Relaxed surfaces of As2Te2S (R-3m)

Miller indices refer to the conventional cell with roughly a = 3.9 Å, c = 30.1 Å. A slab's termination, or an adsorbate's site, needn't be the most stable one. Unless it was free, the lattice is the bulk crystal's, which may come from another functional.

A (0001) slab (4 As, 2 S and 4 Te atoms), relaxed in r2SCAN+rVV10:
10
Lattice="3.9264 0 0 -1.9632 3.4004 0 0 0 30.2835" pbc="T T F"
Te 0 0 7.147
As 1.963 1.133 8.764
S 0 2.267 10.312
As 0 0 11.855
Te 1.963 1.133 13.481
Te 0 2.267 16.803
As 0 0 18.429
S 1.963 1.133 19.972
As 0 2.267 21.519
Te 0 0 23.136

A (0001) slab (6 As, 3 S and 6 Te atoms), relaxed in r2SCAN+rVV10 with the first 5 atoms held:
15
Lattice="3.9264 0 0 -1.9632 3.4004 0 0 0 39.8883" pbc="T T F"
Te 0 2.267 16.735
As 0 0 18.384
S 1.963 1.133 19.944
As 0 2.267 21.504
Te 0 0 23.154
Te 0 0 7.06
As 1.963 1.133 8.677
S 0 2.267 10.224
As 0 0 11.767
Te 1.963 1.133 13.393
Te 1.963 1.133 26.495
As 0 2.267 28.121
S 0 0 29.664
As 1.963 1.133 31.211
Te 0 2.267 32.829
